Relaxed structures from a DFT study of the reaction O-H* + SiH2Me2 → O-SiHMe2* + H2 (first ligand exchange) on amorphous SiO2 with 4.1 OH per nm²

They can include metastable forms, forms that only their symmetry keeps from distorting, and reference structures, such as a clean host or a free molecule. Many lattices were held, and may come from another functional. Learned potentials proposed many of the starting structures, and made any amorphous part.

A slab (2 C, 18 H, 60 O and 30 Si atoms), relaxed in r2SCAN+rVV10 with the first 34 atoms held:
110
Lattice="12.0481 0 0 -0.1842 12.0409 0 0 0 27.5" pbc="T T F"
H 6.495 8.504 6
H 1.397 2.37 6.221
H 5.891 4.253 6.189
H 11.44 11.547 6.235
O 0.269 11.591 6.618
O 0.771 2.226 6.933
O 8.161 3.645 7.092
H 10.633 4.226 7.212
Si 6.606 3.958 7.436
Si 6.571 8.685 7.449
Si 0.771 0.764 7.654
O 7.192 10.182 7.743
H 2.94 4.14 7.884
Si 9.444 3.98 8.027
O 5.941 2.668 8.148
O 7.549 7.546 8.092
O 5.076 8.57 8.086
O 2.237 0.405 8.21
O 6.488 5.182 8.481
O 9.145 0.083 8.704
O 11.695 0.874 8.784
O 9.067 5.368 8.81
O 3.884 10.753 8.875
O 9.703 2.679 8.951
Si 7.654 6.183 8.968
Si 7.948 10.878 9
Si 3.326 0.06 9.347
Si 10.2 1.178 9.301
Si 4.285 9.267 9.312
O 8.806 9.659 9.647
O 2.968 8.441 9.835
O 6.863 11.426 10.101
O 5.329 9.28 10.562
O 2.308 11.819 10.685
Si 3.019 4.294 9.33
O 3.008 5.891 9.459
O 4.47 1.166 9.661
Si 5.368 2.515 9.671
O 4.39 3.752 9.989
O 1.815 3.585 10.158
O 7.324 6.416 10.538
Si 2.852 7.019 10.572
O 6.528 2.619 10.815
O 10.356 1.093 10.901
Si 9.199 9.472 11.214
O 1.409 6.785 11.282
O 10.687 9.995 11.494
O 11.733 3.281 11.55
O 4.137 7.027 11.577
Si 1.302 3.31 11.673
O 9.008 7.958 11.711
Si 7.111 11.491 11.706
O 9.045 3.185 11.76
Si 10.453 2.367 11.906
Si 4.965 8.399 11.91
O 7.976 0.86 12.036
Si 7.616 2.433 12.01
Si 7.661 7.083 11.966
Si 2.012 0.279 12.142
O 8.18 10.358 12.103
O 1.949 1.914 12.23
O 0.337 11.782 12.384
O 6.412 7.999 12.488
O 1.7 4.57 12.65
Si 1.185 6.12 12.75
O 5.867 11.332 12.728
Si 11.428 10.567 12.81
O 3.973 9.255 12.851
O 7.947 6.056 13.176
O 2.773 11.624 13.267
O 10.716 1.83 13.397
O 11.721 6.132 13.356
O 0.234 9.308 13.358
O 7.156 2.761 13.527
O 1.973 7.173 13.719
O 10.362 11.213 13.872
Si 3.378 10.276 13.957
Si 1.177 8.453 14.37
Si 5.96 11.289 14.381
Si 10.319 0.688 14.469
H 8.032 10.445 14.543
Si 8.241 6.483 14.733
O 8.769 0.935 14.83
Si 11.198 6.605 14.842
O 9.711 7.203 14.754
Si 7.41 1.856 14.882
O 2.285 9.504 14.883
O 7.138 10.27 14.861
O 4.577 10.688 14.939
O 6.243 0.74 14.955
H 7.044 8.372 15.127
O 7.114 7.431 15.358
O 0.156 7.758 15.426
H 2.344 0.779 15.53
H 0.46 3.052 15.607
O 8.349 5.139 15.647
O 11.263 0.85 15.753
H 11.738 4.589 15.766
O 11.109 5.322 15.846
H 9.265 4.972 15.938
H 7.562 3.719 16.058
O 7.347 2.771 16.186
C 1.96 0.973 16.535
Si 0.323 1.83 16.475
H 1.883 0.014 17.059
H 2.703 1.582 17.056
H 10.739 2.822 18.034
C 11.716 2.339 18.129
H 0.346 3.036 18.629
H 11.59 1.467 18.777

A slab (2 C, 18 H, 60 O and 30 Si atoms), relaxed in r2SCAN+rVV10 with the first 34 atoms held:
110
Lattice="12.0481 0 0 -0.1842 12.0409 0 0 0 27.5" pbc="T T F"
H 6.495 8.504 6
H 1.397 2.37 6.221
H 5.891 4.253 6.189
H 11.44 11.547 6.235
O 0.269 11.591 6.618
O 0.771 2.226 6.933
O 8.161 3.645 7.092
H 10.633 4.226 7.212
Si 6.606 3.958 7.436
Si 6.571 8.685 7.449
Si 0.771 0.764 7.654
O 7.192 10.182 7.743
H 2.94 4.14 7.884
Si 9.444 3.98 8.027
O 5.941 2.668 8.148
O 7.549 7.546 8.092
O 5.076 8.57 8.086
O 2.237 0.405 8.21
O 6.488 5.182 8.481
O 9.145 0.083 8.704
O 11.695 0.874 8.784
O 9.067 5.368 8.81
O 3.884 10.753 8.875
O 9.703 2.679 8.951
Si 7.654 6.183 8.968
Si 7.948 10.878 9
Si 3.326 0.06 9.347
Si 10.2 1.178 9.301
Si 4.285 9.267 9.312
O 8.806 9.659 9.647
O 2.968 8.441 9.835
O 6.863 11.426 10.101
O 5.329 9.28 10.562
O 2.308 11.819 10.685
Si 3.015 4.295 9.329
O 3.011 5.892 9.453
O 4.472 1.165 9.662
Si 5.367 2.517 9.669
O 4.384 3.749 9.99
O 1.808 3.592 10.157
O 7.324 6.418 10.538
Si 2.855 7.018 10.569
O 6.535 2.634 10.802
O 10.353 1.093 10.903
Si 9.199 9.475 11.215
O 1.411 6.783 11.277
O 10.689 9.993 11.495
O 11.732 3.275 11.556
O 4.137 7.025 11.575
Si 1.301 3.307 11.672
O 9.005 7.962 11.716
Si 7.109 11.493 11.704
O 9.049 3.18 11.787
Si 10.457 2.357 11.923
Si 4.962 8.399 11.909
O 7.964 0.867 12.022
Si 7.61 2.439 12.006
Si 7.658 7.084 11.966
Si 2.015 0.279 12.144
O 8.183 10.365 12.106
O 1.954 1.913 12.223
O 0.341 11.777 12.377
O 6.409 8 12.489
O 1.698 4.568 12.652
Si 1.185 6.118 12.744
O 5.867 11.327 12.728
O 3.965 9.252 12.847
Si 11.431 10.568 12.81
O 7.943 6.056 13.175
O 11.719 6.134 13.346
O 2.773 11.623 13.27
O 10.742 1.818 13.411
O 0.23 9.304 13.363
O 7.113 2.765 13.512
O 1.972 7.169 13.715
O 10.369 11.212 13.876
Si 3.376 10.273 13.956
Si 1.178 8.449 14.369
Si 5.954 11.285 14.381
Si 10.297 0.687 14.475
H 8.015 10.422 14.459
Si 8.237 6.475 14.733
O 8.726 0.922 14.754
Si 11.199 6.6 14.834
O 9.71 7.189 14.759
Si 7.38 1.852 14.858
O 2.286 9.497 14.884
O 7.147 10.279 14.859
O 4.579 10.669 14.94
O 6.212 0.739 14.954
H 7.044 8.37 15.129
O 7.117 7.43 15.362
O 0.159 7.745 15.425
O 8.336 5.129 15.644
O 11.161 0.872 15.809
O 11.106 5.311 15.834
H 11.825 4.675 15.885
H 9.244 4.944 15.939
H 7.555 3.703 16.053
O 7.354 2.752 16.175
H 11.448 10.001 16.834
H 0.899 10.908 17.09
H 8.696 11.367 17.322
Si 11.143 0.315 17.376
C -0.125 10.774 17.447
H 8.814 1.014 17.846
C 9.387 0.085 17.928
H 11.814 1.373 18.173
H -0.072 10.391 18.471
H 9.166 11.794 18.97

A slab (2 C, 18 H, 60 O and 30 Si atoms), relaxed in r2SCAN+rVV10 with the first 34 atoms held:
110
Lattice="12.0481 0 0 -0.1842 12.0409 0 0 0 27.5" pbc="T T F"
H 6.495 8.504 6
H 1.397 2.37 6.221
H 5.891 4.253 6.189
H 11.44 11.547 6.236
O 0.269 11.59 6.618
O 0.771 2.226 6.933
O 8.161 3.645 7.092
H 10.634 4.226 7.212
Si 6.606 3.958 7.436
Si 6.571 8.685 7.449
Si 0.771 0.764 7.654
O 7.192 10.182 7.744
H 2.94 4.14 7.884
Si 9.444 3.98 8.027
O 5.941 2.668 8.148
O 7.549 7.546 8.092
O 5.076 8.57 8.086
O 2.237 0.405 8.21
O 6.488 5.182 8.481
O 9.145 0.083 8.704
O 11.695 0.874 8.784
O 9.067 5.368 8.81
O 3.884 10.753 8.875
O 9.703 2.679 8.951
Si 7.654 6.183 8.968
Si 7.948 10.878 9
Si 3.326 0.06 9.346
Si 10.2 1.178 9.301
Si 4.285 9.267 9.312
O 8.806 9.659 9.647
O 2.968 8.441 9.835
O 6.863 11.426 10.101
O 5.329 9.28 10.562
O 2.308 11.819 10.685
Si 3.018 4.294 9.33
O 3.008 5.891 9.46
O 4.47 1.166 9.662
Si 5.368 2.516 9.672
O 4.389 3.751 9.99
O 1.814 3.585 10.158
O 7.323 6.417 10.537
Si 2.852 7.02 10.574
O 6.528 2.62 10.817
O 10.357 1.094 10.901
Si 9.198 9.473 11.215
O 1.409 6.787 11.283
O 10.686 9.997 11.495
O 11.734 3.282 11.55
O 4.136 7.028 11.579
Si 1.302 3.311 11.673
O 9.007 7.958 11.71
Si 7.111 11.492 11.706
O 9.045 3.187 11.758
Si 10.453 2.368 11.906
Si 4.964 8.4 11.911
O 7.977 0.861 12.034
Si 7.617 2.434 12.01
Si 7.66 7.083 11.965
Si 2.012 0.28 12.141
O 8.179 10.358 12.104
O 1.95 1.915 12.23
O 0.336 11.784 12.382
O 6.412 7.999 12.488
O 1.7 4.571 12.651
O 5.867 11.335 12.729
Si 1.185 6.12 12.751
Si 11.429 10.568 12.81
O 3.973 9.257 12.852
O 7.946 6.055 13.174
O 2.771 11.626 13.267
O 10.714 1.832 13.396
O 11.72 6.132 13.356
O 0.237 9.309 13.355
O 7.16 2.76 13.528
O 1.972 7.172 13.722
O 10.367 11.214 13.877
Si 3.377 10.278 13.958
Si 1.176 8.454 14.37
Si 5.96 11.291 14.383
Si 10.324 0.69 14.471
H 8.031 10.446 14.548
Si 8.24 6.481 14.731
O 8.773 0.932 14.833
Si 11.194 6.609 14.84
O 9.707 7.207 14.751
Si 7.415 1.856 14.884
O 2.284 9.506 14.884
O 7.135 10.27 14.864
O 4.576 10.692 14.94
O 6.246 0.742 14.957
H 7.037 8.365 15.129
O 7.11 7.424 15.359
O 0.152 7.761 15.424
H 2.386 0.896 15.488
H 0.431 3.077 15.543
O 8.354 5.137 15.643
O 11.277 0.86 15.75
H 11.72 4.583 15.75
O 11.104 5.326 15.845
H 9.27 4.977 15.936
H 7.572 3.72 16.057
O 7.355 2.772 16.186
Si 0.329 1.872 16.44
C 1.987 1.057 16.493
H 1.928 0.084 16.993
H 2.71 1.671 17.038
H 10.737 2.824 18.014
C 11.744 2.404 18.094
H 0.344 3.162 18.543
H 11.695 1.555 18.781

A slab (2 C, 18 H, 60 O and 30 Si atoms), relaxed in r2SCAN+rVV10 with the first 34 atoms held:
110
Lattice="12.0481 0 0 -0.1842 12.0409 0 0 0 27.5" pbc="T T F"
H 6.495 8.504 6
H 1.397 2.37 6.221
H 5.891 4.253 6.189
H 11.44 11.547 6.236
O 0.269 11.59 6.618
O 0.771 2.226 6.933
O 8.161 3.645 7.092
H 10.634 4.226 7.212
Si 6.606 3.958 7.436
Si 6.571 8.685 7.449
Si 0.771 0.764 7.654
O 7.192 10.182 7.744
H 2.94 4.14 7.884
Si 9.444 3.98 8.027
O 5.941 2.668 8.148
O 7.549 7.546 8.092
O 5.076 8.57 8.086
O 2.237 0.405 8.21
O 6.488 5.182 8.481
O 9.145 0.083 8.704
O 11.695 0.874 8.784
O 9.067 5.368 8.81
O 3.884 10.753 8.875
O 9.703 2.679 8.951
Si 7.654 6.183 8.968
Si 7.948 10.878 9
Si 3.326 0.06 9.346
Si 10.2 1.178 9.301
Si 4.285 9.267 9.312
O 8.806 9.659 9.647
O 2.968 8.441 9.835
O 6.863 11.426 10.101
O 5.329 9.28 10.562
O 2.308 11.819 10.685
Si 3.026 4.288 9.323
O 3.03 5.885 9.449
O 4.472 1.163 9.66
Si 5.366 2.513 9.665
O 4.394 3.749 9.994
O 1.821 3.555 10.124
O 7.332 6.418 10.537
Si 2.856 7.014 10.558
O 6.54 2.623 10.789
O 10.359 1.099 10.903
O 1.399 6.771 11.232
Si 9.174 9.495 11.223
O 11.758 3.272 11.537
O 10.643 10.055 11.517
Si 1.328 3.289 11.647
O 4.129 7.026 11.578
O 9.059 3.203 11.719
O 9.025 7.971 11.691
Si 7.087 11.511 11.711
Si 10.463 2.384 11.892
Si 4.977 8.387 11.916
O 7.981 0.874 12.029
Si 7.635 2.449 11.971
Si 7.7 7.077 11.961
Si 1.992 0.265 12.139
O 8.121 10.347 12.112
O 1.969 1.9 12.22
O 0.3 11.813 12.367
O 6.415 7.942 12.502
O 1.753 4.558 12.593
Si 1.168 6.083 12.686
O 5.827 11.417 12.729
Si 11.392 10.611 12.832
O 4.018 9.237 12.896
O 8.066 6.034 13.133
O 11.696 6.033 13.26
O 2.706 11.559 13.261
O 10.688 1.892 13.408
O 0.173 9.345 13.393
O 7.167 2.819 13.476
H 4.962 5.035 13.58
O 1.904 7.156 13.676
O 10.352 11.279 13.909
Si 3.332 10.236 13.975
Si 1.08 8.404 14.357
Si 5.872 11.407 14.387
Si 10.284 0.758 14.476
C 4.677 4.867 14.623
H 3.61 5.091 14.718
Si 8.366 6.462 14.69
H 7.968 10.697 14.7
O 8.715 0.955 14.815
Si 7.398 1.936 14.842
H 4.815 3.805 14.848
H 7.577 8.633 14.842
O 6.176 0.875 14.945
Si 11.43 6.193 14.886
O 8.36 8.06 14.876
O 2.241 9.42 14.877
O 7.063 10.431 14.91
O 4.503 10.769 14.944
O 9.854 6.002 15.129
O 0.019 7.646 15.342
H 5.415 7.376 15.464
O 7.284 5.67 15.608
H 11.94 4.174 15.729
O 0.212 5.08 15.72
O 11.228 1.054 15.759
Si 5.634 5.938 15.793
H 7.497 3.881 15.947
O 7.45 2.92 16.105
H 11.16 0.493 16.534
C 5.223 5.581 17.56
H 4.155 5.727 17.743
H 5.466 4.542 17.803
H 5.778 6.23 18.241
